Relaxed structures: Pm-3m ScAl3(110) on Fm-3m Co2MnGa(110)

3 cells of ScAl3(110) on 3 of Co2MnGa(110), with [1-11] along [1-1-2]; the film is strained by −1.9% and −1.9% in the plane and +1.2% along its normal. The learned potential PET-MAD placed the film on the substrate, for up to three pairs of terminations. DFT then relaxed up to 6 Å on each side of the interface, with the rest of the substrate held and the rest of the film rigid, and the same atoms of each slab alone.

The interface (36 Al, 36 Co, 18 Ga, 18 Mn and 12 Sc atoms), relaxed in r2SCAN+rVV10:
120
Lattice="4.0022 5.6599 0 -8.0043 5.6599 0 0 0 35.84" pbc="T T F"
Co 0 1.415 6.738
Mn -2.001 2.83 6.738
Mn 2.001 2.83 6.738
Co -4.002 4.245 6.738
Co 0 4.245 6.738
Ga -6.003 5.66 6.738
Ga -2.001 5.66 6.738
Ga 2.001 5.66 6.738
Co -4.002 7.075 6.738
Co 0 7.075 6.738
Mn -2.001 8.49 6.738
Co -4.002 9.905 6.738
Mn 0 0 8.739
Co -2.001 1.415 8.739
Ga -4.002 2.83 8.739
Ga 0 2.83 8.739
Co -6.003 4.245 8.739
Co -2.001 4.245 8.739
Co 2.001 4.245 8.739
Mn -4.002 5.66 8.739
Mn 0 5.66 8.739
Co -6.003 7.075 8.739
Co -2.001 7.075 8.739
Ga -4.002 8.49 8.739
Co 0 1.415 10.74
Mn -2.001 2.83 10.74
Mn 2.001 2.83 10.74
Co -4.002 4.245 10.74
Co 0 4.245 10.74
Ga -6.003 5.66 10.74
Ga -2.001 5.66 10.74
Ga 2.001 5.66 10.74
Co -4.002 7.075 10.74
Co 0 7.075 10.74
Mn -2.001 8.49 10.74
Co -4.002 9.905 10.74
Mn 0.002 0.003 12.73
Ga -0.004 2.839 12.742
Co 2.002 4.25 12.74
Co -6.001 4.252 12.739
Mn -4.004 5.657 12.73
Mn 0 5.66 12.74
Co -6.005 7.068 12.739
Co -2.002 7.071 12.74
Ga -4.002 8.49 12.725
Ga 0.003 8.481 12.742
Co -2.002 4.249 12.76
Co 2.002 7.07 12.76
Co 0.001 1.413 14.731
Mn 1.994 2.82 14.73
Co -4.003 4.247 14.731
Ga -2 5.681 14.75
Co -4.003 7.074 14.723
Mn -1.994 8.5 14.731
Co -4.001 9.905 14.723
Mn -2.001 2.83 14.791
Co -0.009 4.272 14.76
Ga 2 5.639 14.751
Ga -6.003 5.66 14.764
Co 0.009 7.048 14.76
Ga -3.913 2.829 16.676
Ga -0.09 2.831 16.677
Mn -7.902 5.661 16.663
Mn -4.105 5.659 16.663
Ga -4.002 8.49 16.684
Co 1.996 4.174 16.84
Co -1.998 7.144 16.84
Co -2.027 4.355 16.853
Mn 0 5.66 16.86
Co 2.028 6.966 16.857
Co -6.003 7.236 16.948
Co -2.001 9.744 16.95
Al 0.668 3.826 18.934
Al -6.006 5.663 18.868
Al -0.675 7.502 18.934
Sc -2.005 2.836 18.954
Sc 3.303 4.688 18.989
Sc -3.311 6.64 18.989
Al 0.011 1.417 20.382
Al -4.021 4.252 20.383
Al -1.342 5.171 20.423
Al 1.334 6.158 20.422
Al -5.344 8.014 20.422
Al -2.668 8.974 20.423
Al -2.005 2.834 21.882
Sc 0.671 3.773 21.854
Al 3.334 4.726 21.892
Sc -6.007 5.664 21.855
Al -3.342 6.603 21.892
Sc -0.678 7.555 21.854
Al -0.02 1.416 23.317
Al -3.99 4.253 23.316
Al -1.35 5.188 23.321
Al 1.342 6.141 23.321
Al -5.325 8.024 23.326
Al -2.688 8.964 23.326
Sc -2.006 2.834 24.819
Al 0.665 3.778 24.814
Sc 3.331 4.721 24.819
Al -6.006 5.665 24.814
Sc -3.34 6.607 24.819
Al -0.669 7.551 24.814
Al -0.021 1.412 26.295
Al -3.99 4.255 26.295
Al -1.355 5.185 26.295
Al 1.346 6.142 26.295
Al -5.324 8.028 26.295
Al -2.689 8.959 26.295
Sc 0.659 3.778 27.683
Sc -6.011 5.664 27.683
Sc -0.675 7.551 27.683
Al -2.007 2.833 27.903
Al 3.329 4.72 27.903
Al -3.341 6.606 27.903
Al -0.064 1.403 29.154
Al -3.958 4.269 29.158
Al -1.398 5.176 29.154
Al 1.378 6.155 29.158
Al -5.292 8.042 29.158
Al -2.732 8.949 29.154

The strained slab of Pm-3m ScAl3(110) alone (36 Al and 12 Sc atoms), relaxed in r2SCAN+rVV10:
48
Lattice="4.0022 5.6599 0 -8.0043 5.6599 0 0 0 24" pbc="T T F"
Sc -2.004 2.835 6.899
Al 0.664 3.778 6.942
Sc 3.332 4.721 6.899
Al -6.006 5.664 6.942
Sc -3.338 6.608 6.899
Al -0.67 7.551 6.942
Al 0.001 1.413 8.342
Al -4.01 4.257 8.342
Al -1.333 5.186 8.342
Al 1.327 6.143 8.342
Al -5.344 8.03 8.342
Al -2.667 8.959 8.342
Al -2.004 2.835 9.82
Al 3.332 4.721 9.821
Al -3.338 6.608 9.821
Sc 0.664 3.778 9.891
Sc -6.006 5.665 9.891
Sc -0.67 7.551 9.891
Al -0.024 1.415 11.273
Al -3.984 4.253 11.273
Al -1.358 5.189 11.273
Al 1.352 6.14 11.273
Al -5.318 8.026 11.273
Al -2.692 8.962 11.273
Sc -2.004 2.834 12.769
Al 0.666 3.778 12.763
Sc 3.332 4.72 12.769
Al -6.004 5.665 12.763
Sc -3.338 6.607 12.769
Al -0.668 7.551 12.763
Al -0.02 1.412 14.244
Al -3.988 4.255 14.245
Al -1.354 5.185 14.244
Al 1.348 6.141 14.245
Al -5.322 8.028 14.245
Al -2.688 8.958 14.244
Sc 0.66 3.777 15.632
Sc -6.01 5.664 15.632
Sc -0.674 7.551 15.632
Al -2.006 2.833 15.853
Al 3.331 4.719 15.853
Al -3.34 6.606 15.853
Al -0.062 1.402 17.103
Al -3.957 4.268 17.107
Al -1.396 5.176 17.103
Al 1.38 6.155 17.107
Al -5.291 8.041 17.107
Al -2.73 8.949 17.103

The interface (36 Al, 36 Co, 18 Ga, 18 Mn and 12 Sc atoms), relaxed in r2SCAN+rVV10:
120
Lattice="4.0022 5.6599 0 -8.0043 5.6599 0 0 0 35.84" pbc="T T F"
Co 0 1.415 6.832
Mn -2.001 2.83 6.832
Mn 2.001 2.83 6.832
Co -4.002 4.245 6.832
Co 0 4.245 6.832
Ga -6.003 5.66 6.832
Ga -2.001 5.66 6.832
Ga 2.001 5.66 6.832
Co -4.002 7.075 6.832
Co 0 7.075 6.832
Mn -2.001 8.49 6.832
Co -4.002 9.905 6.832
Mn 0 0 8.833
Co -2.001 1.415 8.833
Ga -4.002 2.83 8.833
Ga 0 2.83 8.833
Co -6.003 4.245 8.833
Co -2.001 4.245 8.833
Co 2.001 4.245 8.833
Mn -4.002 5.66 8.833
Mn 0 5.66 8.833
Co -6.003 7.075 8.833
Co -2.001 7.075 8.833
Ga -4.002 8.49 8.833
Co 0 1.415 10.834
Mn -2.001 2.83 10.834
Mn 2.001 2.83 10.834
Co -4.002 4.245 10.834
Co 0 4.245 10.834
Ga -6.003 5.66 10.834
Ga -2.001 5.66 10.834
Ga 2.001 5.66 10.834
Co -4.002 7.075 10.834
Co 0 7.075 10.834
Mn -2.001 8.49 10.834
Co -4.002 9.905 10.834
Mn 0.001 0.002 12.828
Ga 0.004 2.807 12.833
Co -6.002 4.256 12.842
Co -1.994 4.251 12.838
Mn -4.002 5.663 12.813
Mn 0.001 5.664 12.805
Co -2.008 7.078 12.829
Ga -4.008 8.494 12.837
Ga 0.004 8.476 12.816
Co 2 4.249 12.865
Co -6.001 7.063 12.863
Co 2.002 7.061 12.85
Co -4.011 4.25 14.776
Co -0.001 4.273 14.774
Ga -1.998 5.678 14.822
Co -3.987 7.043 14.844
Co -0.009 7.038 14.831
Mn -2.001 8.499 14.841
Co -4.002 9.941 14.832
Co -0.005 1.373 14.867
Mn -1.998 2.841 14.852
Mn 1.987 2.823 14.902
Ga -6 5.649 14.891
Ga 1.998 5.639 14.883
Ga 0.025 2.903 16.699
Ga -4.118 8.514 16.687
Ga 0.014 8.47 16.726
Co -1.979 1.42 16.849
Mn -3.793 5.597 16.77
Mn -0.229 5.582 16.823
Mn -3.985 11.267 16.946
Co -5.98 6.952 17.041
Co -2.044 7.29 17.008
Co -1.939 9.854 17.013
Co 1.902 4.354 17.156
Co -2.067 3.503 17.959
Al -1.934 5.695 18.831
Al 0.885 6.566 18.835
Al -0.539 1.718 18.871
Al -4.449 4.541 18.894
Al -5.854 8.408 18.91
Al -3.239 9.332 18.907
Sc 0.101 4.194 20.233
Al 2.802 5.075 20.157
Sc -6.515 6.026 20.244
Al -3.878 7.002 20.195
Al -2.527 3.231 20.31
Sc -1.212 7.932 20.335
Al -0.533 1.797 21.709
Al -4.525 4.641 21.734
Al -1.873 5.592 21.74
Al 0.834 6.514 21.699
Al -5.876 8.414 21.719
Al -3.217 9.354 21.731
Sc -2.526 3.219 23.177
Al 0.143 4.164 23.161
Sc 2.806 5.106 23.179
Al -6.536 6.055 23.164
Sc -3.871 7.004 23.193
Al -1.196 7.942 23.19
Al -0.536 1.807 24.657
Al -4.523 4.643 24.659
Al -1.87 5.58 24.657
Al 0.813 6.53 24.659
Al -5.857 8.416 24.659
Al -3.204 9.354 24.657
Al -2.53 3.228 26.13
Sc 0.136 4.169 26.052
Al 2.806 5.115 26.13
Sc -6.534 6.056 26.052
Al -3.865 7.002 26.13
Sc -1.198 7.942 26.052
Al -0.523 1.815 27.606
Al -4.538 4.64 27.606
Al -1.857 5.588 27.606
Al 0.798 6.526 27.606
Al -5.873 8.413 27.606
Al -3.191 9.361 27.606
Al 0.139 4.17 29.01
Al -6.531 6.057 29.01
Al -1.195 7.943 29.01
Sc -2.533 3.228 29.061
Sc 2.803 5.114 29.061
Sc -3.867 7.001 29.061

The strained slab of Pm-3m ScAl3(110) alone (36 Al and 12 Sc atoms), relaxed in r2SCAN+rVV10:
48
Lattice="4.0022 5.6599 0 -8.0043 5.6599 0 0 0 24" pbc="T T F"
Al -0.589 1.77 6.89
Al -4.505 4.642 6.89
Al -1.923 5.543 6.89
Al 0.831 6.528 6.89
Al -5.84 8.415 6.889
Al -3.257 9.316 6.89
Al -2.546 3.206 8.148
Al 2.79 5.092 8.149
Al -3.881 6.979 8.149
Sc 0.122 4.149 8.367
Sc -6.548 6.036 8.367
Sc -1.212 7.922 8.367
Al -0.572 1.781 9.745
Al -4.52 4.63 9.745
Al -1.906 5.554 9.745
Al 0.817 6.517 9.745
Al -5.854 8.404 9.745
Al -3.24 9.328 9.745
Sc -2.545 3.206 11.222
Al 0.123 4.149 11.207
Sc 2.791 5.093 11.222
Al -6.547 6.035 11.207
Sc -3.879 6.979 11.222
Al -1.211 7.922 11.207
Al -0.55 1.788 12.704
Al -4.537 4.624 12.706
Al -1.884 5.561 12.704
Al 0.799 6.51 12.706
Al -5.871 8.397 12.706
Al -3.218 9.334 12.704
Sc 0.122 4.149 14.098
Sc -6.548 6.036 14.098
Sc -1.212 7.923 14.098
Al -2.545 3.209 14.176
Al 2.792 5.095 14.176
Al -3.878 6.982 14.176
Al -0.537 1.795 15.652
Al -4.552 4.62 15.653
Al -1.871 5.568 15.652
Al 0.784 6.507 15.653
Al -5.887 8.393 15.653
Al -3.205 9.342 15.652
Sc -2.547 3.208 17.108
Al 0.125 4.15 17.057
Sc 2.789 5.095 17.108
Al -6.545 6.037 17.057
Sc -3.881 6.982 17.108
Al -1.209 7.924 17.057
